Relaxed structures from a DFT study of F at the Σ3 (110) twist grain boundary in bcc Mo

They can include metastable forms and reference structures, such as a clean host or a free molecule. Learned potentials proposed many of the starting structures, and made any amorphous part.

A bicrystal and its third vector (FMo156), relaxed in r2SCAN:
157
Lattice="7.7178 5.4573 -0.006 -7.7178 5.4573 0.0101 -1.3243 -1.0191 29.1843" pbc="T T T"
Mo -3.86 4.098 0.019
Mo 3.858 4.1 0.011
Mo -3.861 6.827 0.021
Mo 3.857 6.828 0.012
Mo -1.28 2.277 0.08
Mo 1.274 3.154 0.081
Mo -1.28 5.005 0.081
Mo 6.439 5.005 0.074
Mo -6.443 5.883 0.09
Mo 1.274 5.882 0.08
Mo -1.28 7.733 0.084
Mo 1.274 8.612 0.08
Mo -0.004 1.353 2.286
Mo 2.57 2.266 2.274
Mo -2.579 3.172 2.28
Mo -0.005 4.081 2.286
Mo -5.149 4.996 2.28
Mo 2.57 4.995 2.275
Mo -2.577 5.901 2.283
Mo 5.14 5.901 2.273
Mo -0.005 6.809 2.285
Mo 2.569 7.723 2.274
Mo -2.578 8.629 2.283
Mo -0.005 9.538 2.286
Mo -1.296 2.266 4.508
Mo 1.28 3.171 4.501
Mo -3.868 4.083 4.5
Mo 3.85 4.083 4.495
Mo -1.297 4.995 4.508
Mo 6.421 4.995 4.501
Mo -6.439 5.899 4.511
Mo 1.279 5.899 4.501
Mo -3.868 6.813 4.506
Mo 3.852 6.812 4.498
Mo -1.298 7.724 4.512
Mo 1.28 8.628 4.499
Mo -0.011 1.354 6.731
Mo 2.564 2.263 6.731
Mo -2.588 3.169 6.737
Mo -0.011 4.08 6.734
Mo -5.153 4.992 6.737
Mo 2.564 4.993 6.732
Mo -2.588 5.897 6.74
Mo 5.129 5.9 6.73
Mo -0.009 6.813 6.728
Mo 2.565 7.721 6.73
Mo -2.586 8.631 6.741
Mo -0.011 9.538 6.73
Mo -1.303 2.266 8.969
Mo 1.273 3.173 8.96
Mo -3.874 4.082 8.971
Mo 3.842 4.082 8.968
Mo -1.305 4.996 8.958
Mo 6.417 4.998 8.959
Mo -6.447 5.896 8.971
Mo 1.274 5.899 8.958
Mo -3.878 6.812 8.974
Mo 3.847 6.816 8.962
Mo -1.308 7.715 8.958
Mo 1.273 8.625 8.958
Mo -0.037 9.514 11.149
Mo -0.012 1.356 11.194
Mo 2.558 2.265 11.184
Mo -2.589 3.17 11.205
Mo -0.02 4.091 11.175
Mo -5.165 4.985 11.198
Mo 2.574 5.009 11.181
Mo -2.583 5.898 11.196
Mo 5.128 5.901 11.189
Mo -0.013 6.813 11.176
Mo 2.559 7.719 11.192
Mo -2.585 8.635 11.188
Mo 1.204 3.322 13.344
Mo -6.549 5.727 13.327
Mo -1.296 2.281 13.425
Mo -1.304 5.016 13.42
Mo 6.408 4.994 13.394
Mo 1.251 5.903 13.407
Mo -3.715 6.779 13.409
Mo -1.295 7.731 13.409
Mo 1.257 8.603 13.405
Mo -3.869 4.067 13.477
Mo 3.863 4.123 13.462
Mo 3.848 6.814 13.48
F 2.163 1.707 14.445
Mo -0.047 6.797 15.728
Mo -0.046 9.516 15.728
Mo -0.131 1.323 15.775
Mo -2.619 2.255 15.81
Mo -5.178 3.135 15.809
Mo -0.057 4.071 15.75
Mo -2.605 4.963 15.82
Mo 5.107 4.983 15.789
Mo 2.542 5.886 15.8
Mo -2.611 7.722 15.809
Mo 2.543 3.299 15.892
Mo -5.12 5.724 15.906
Mo -1.326 0.423 18.01
Mo 1.243 2.24 18.007
Mo -1.327 3.157 18.03
Mo 3.82 4.076 18.024
Mo -6.471 4.965 18.023
Mo 1.224 4.994 18.029
Mo -1.332 5.882 18.027
Mo -3.909 6.792 18.021
Mo 3.816 6.794 18.022
Mo 1.238 7.699 18.013
Mo -1.327 8.61 18.019
Mo -3.887 4.04 18.057
Mo -0.046 1.333 20.23
Mo -5.195 3.148 20.247
Mo 2.524 3.151 20.237
Mo -0.047 4.061 20.233
Mo 5.105 4.977 20.243
Mo -5.193 5.877 20.25
Mo 2.525 5.88 20.24
Mo -0.054 6.796 20.24
Mo -2.62 7.704 20.248
Mo -0.053 9.518 20.236
Mo -2.609 2.239 20.255
Mo -2.618 4.977 20.251
Mo -1.337 0.42 22.485
Mo -3.912 1.337 22.482
Mo 1.231 2.238 22.472
Mo -1.338 3.151 22.483
Mo -3.911 4.063 22.48
Mo 3.808 4.063 22.472
Mo -6.488 4.967 22.481
Mo 1.231 4.967 22.472
Mo -1.336 5.878 22.49
Mo -3.911 6.793 22.483
Mo 1.231 7.695 22.474
Mo -1.337 8.606 22.487
Mo -0.059 1.333 24.699
Mo -2.627 2.238 24.703
Mo -5.204 3.152 24.694
Mo 2.512 3.151 24.688
Mo -7.776 4.062 24.705
Mo -0.059 4.061 24.699
Mo -2.628 4.968 24.708
Mo 5.088 4.966 24.697
Mo -5.203 5.881 24.698
Mo 2.514 5.88 24.687
Mo -0.059 6.79 24.696
Mo -2.629 7.695 24.708
Mo -3.931 1.345 26.9
Mo 1.231 2.231 26.899
Mo -3.931 4.074 26.898
Mo 3.787 4.075 26.892
Mo -6.487 4.961 26.91
Mo 1.23 4.961 26.899
Mo -3.931 6.804 26.901
Mo 1.231 7.69 26.901
Mo -1.351 0.404 26.967
Mo -1.35 3.132 26.967
Mo -1.351 5.861 26.972
Mo -1.35 8.589 26.97

A bicrystal and its third vector (FMo78), relaxed in r2SCAN:
79
Lattice="7.7178 0 -0.0025 0 5.4573 0.0067 -1.3032 -0.9939 29.264" pbc="T T T"
Mo 3.857 1.383 0.01
Mo 3.86 4.112 0.01
Mo 1.274 0.449 0.078
Mo 6.44 2.299 0.076
Mo 1.275 3.179 0.081
Mo 6.439 5.028 0.078
Mo 5.142 0.464 2.271
Mo -0.002 1.374 2.286
Mo 2.571 2.286 2.272
Mo 5.141 3.192 2.272
Mo -0.003 4.102 2.286
Mo 2.571 5.016 2.273
Mo 1.282 0.463 4.501
Mo 3.854 1.377 4.496
Mo 6.424 2.287 4.502
Mo 1.284 3.193 4.499
Mo 3.852 4.104 4.491
Mo 6.423 5.016 4.501
Mo 5.134 0.461 6.73
Mo -0.002 1.378 6.729
Mo 2.571 2.285 6.731
Mo 5.137 3.192 6.733
Mo -0.006 4.102 6.731
Mo 2.572 5.014 6.732
Mo 1.279 0.461 8.959
Mo 3.851 1.381 8.965
Mo 6.417 2.282 8.95
Mo 1.281 3.194 8.96
Mo 3.852 4.106 8.972
Mo 6.424 5.021 8.953
Mo 5.147 0.466 11.193
Mo 0.002 1.377 11.188
Mo 2.575 2.291 11.187
Mo 5.148 3.203 11.191
Mo -0.024 4.085 11.153
Mo 2.582 5.027 11.189
Mo 1.172 0.334 13.322
Mo 6.425 -0.433 13.422
Mo 4.041 1.362 13.427
Mo 6.437 2.303 13.436
Mo 1.217 3.317 13.364
Mo 3.886 4.142 13.492
F 2.202 1.719 14.485
Mo -0.124 1.357 15.828
Mo -0.03 4.099 15.795
Mo 5.14 -0.462 15.862
Mo 5.138 2.3 15.866
Mo 2.634 0.329 15.979
Mo 2.56 3.302 15.961
Mo 1.263 -0.438 18.106
Mo 6.42 0.455 18.083
Mo 3.842 1.366 18.097
Mo 1.266 2.273 18.089
Mo 6.422 3.193 18.097
Mo 3.864 4.081 18.131
Mo 5.137 -0.448 20.325
Mo 2.561 0.452 20.323
Mo -0.017 1.367 20.315
Mo 5.141 2.273 20.33
Mo 2.557 3.181 20.321
Mo -0.017 4.093 20.316
Mo 1.267 -0.459 22.554
Mo 6.42 0.451 22.563
Mo 3.843 1.368 22.557
Mo 1.268 2.269 22.556
Mo 6.416 3.179 22.558
Mo 3.846 4.094 22.556
Mo 5.128 -0.46 24.78
Mo 2.554 0.452 24.77
Mo -0.021 1.365 24.78
Mo 5.128 2.268 24.781
Mo 2.552 3.181 24.77
Mo -0.019 4.093 24.783
Mo 1.271 -0.469 26.978
Mo 6.409 0.443 27.046
Mo 3.826 1.372 26.976
Mo 1.272 2.26 26.98
Mo 6.408 3.17 27.044
Mo 3.828 4.101 26.975

A bicrystal and its third vector (Mo78), relaxed in r2SCAN:
78
Lattice="7.7178 0 -0.0036 0 5.4573 0.0006 -1.3075 -1.0266 29.1047" pbc="T T T"
Mo 3.857 1.377 0.009
Mo 3.857 4.106 0.009
Mo 1.273 0.439 0.078
Mo 6.439 2.29 0.074
Mo 1.273 3.168 0.078
Mo 6.439 5.019 0.074
Mo 5.141 0.456 2.27
Mo -0.003 1.364 2.283
Mo 2.57 2.277 2.27
Mo 5.141 3.184 2.27
Mo -0.003 4.093 2.283
Mo 2.57 5.006 2.27
Mo 1.283 0.454 4.498
Mo 3.854 1.366 4.492
Mo 6.425 2.279 4.499
Mo 1.283 3.183 4.498
Mo 3.854 4.094 4.492
Mo 6.425 5.007 4.499
Mo 5.135 0.456 6.727
Mo -0.006 1.366 6.727
Mo 2.57 2.276 6.728
Mo 5.135 3.184 6.727
Mo -0.006 4.095 6.727
Mo 2.57 5.005 6.728
Mo 1.281 0.453 8.955
Mo 3.851 1.366 8.962
Mo 6.422 2.278 8.957
Mo 1.281 3.182 8.955
Mo 3.851 4.095 8.962
Mo 6.422 5.006 8.957
Mo 5.135 0.454 11.184
Mo -0.009 1.368 11.171
Mo 2.564 2.276 11.184
Mo 5.135 3.183 11.184
Mo -0.009 4.096 11.171
Mo 2.564 5.005 11.184
Mo 6.432 -0.436 13.376
Mo 1.266 0.441 13.38
Mo 3.849 1.355 13.445
Mo 6.432 2.293 13.376
Mo 1.266 3.17 13.38
Mo 3.849 4.083 13.445
Mo 5.121 -0.498 15.74
Mo 2.566 0.391 15.744
Mo -0.014 1.325 15.676
Mo 5.121 2.231 15.74
Mo 2.566 3.119 15.744
Mo -0.014 4.054 15.676
Mo 1.265 -0.506 17.938
Mo 6.414 0.4 17.938
Mo 3.841 1.311 17.949
Mo 1.265 2.222 17.938
Mo 6.414 3.128 17.938
Mo 3.841 4.039 17.949
Mo 5.127 -0.506 20.164
Mo 2.55 0.398 20.162
Mo -0.024 1.31 20.157
Mo 5.127 2.222 20.164
Mo 2.55 3.126 20.162
Mo -0.024 4.039 20.157
Mo 1.258 -0.514 22.395
Mo 6.408 0.398 22.402
Mo 3.834 1.311 22.396
Mo 1.258 2.215 22.395
Mo 6.408 3.127 22.402
Mo 3.834 4.039 22.396
Mo 5.119 -0.514 24.62
Mo 2.543 0.398 24.61
Mo -0.029 1.309 24.62
Mo 5.119 2.215 24.62
Mo 2.543 3.126 24.61
Mo -0.029 4.037 24.62
Mo 1.263 -0.523 26.819
Mo 3.818 1.318 26.814
Mo 1.263 2.206 26.819
Mo 3.818 4.046 26.814
Mo 6.398 0.383 26.882
Mo 6.398 3.112 26.882

A bicrystal and its third vector (Mo39), relaxed in r2SCAN:
39
Lattice="7.7178 0 -0.0065 0 2.7287 0.0008 -1.3183 -1.0216 29.1059" pbc="T T T"
Mo 3.857 1.378 0.009
Mo 1.273 0.441 0.079
Mo 6.44 2.292 0.074
Mo 5.14 0.457 2.271
Mo -0.005 1.366 2.286
Mo 2.569 2.28 2.272
Mo 1.28 0.457 4.499
Mo 3.851 1.368 4.492
Mo 6.421 2.28 4.5
Mo 5.13 0.458 6.727
Mo -0.011 1.368 6.727
Mo 2.565 2.279 6.728
Mo 1.275 0.456 8.954
Mo 3.844 1.368 8.963
Mo 6.415 2.28 8.956
Mo 5.127 0.456 11.183
Mo -0.017 1.37 11.169
Mo 2.556 2.28 11.183
Mo 6.422 -0.433 13.376
Mo 1.256 0.444 13.381
Mo 3.838 1.358 13.445
Mo 5.109 -0.49 15.741
Mo 2.554 0.399 15.746
Mo -0.027 1.333 15.677
Mo 1.251 -0.498 17.94
Mo 6.399 0.407 17.94
Mo 3.827 1.318 17.951
Mo 5.111 -0.499 20.165
Mo 2.534 0.406 20.163
Mo -0.039 1.318 20.157
Mo 1.241 -0.506 22.395
Mo 6.392 0.406 22.402
Mo 3.818 1.317 22.397
Mo 5.102 -0.507 24.62
Mo 2.526 0.405 24.608
Mo -0.047 1.316 24.619
Mo 1.244 -0.516 26.819
Mo 3.799 1.325 26.814
Mo 6.38 0.391 26.883
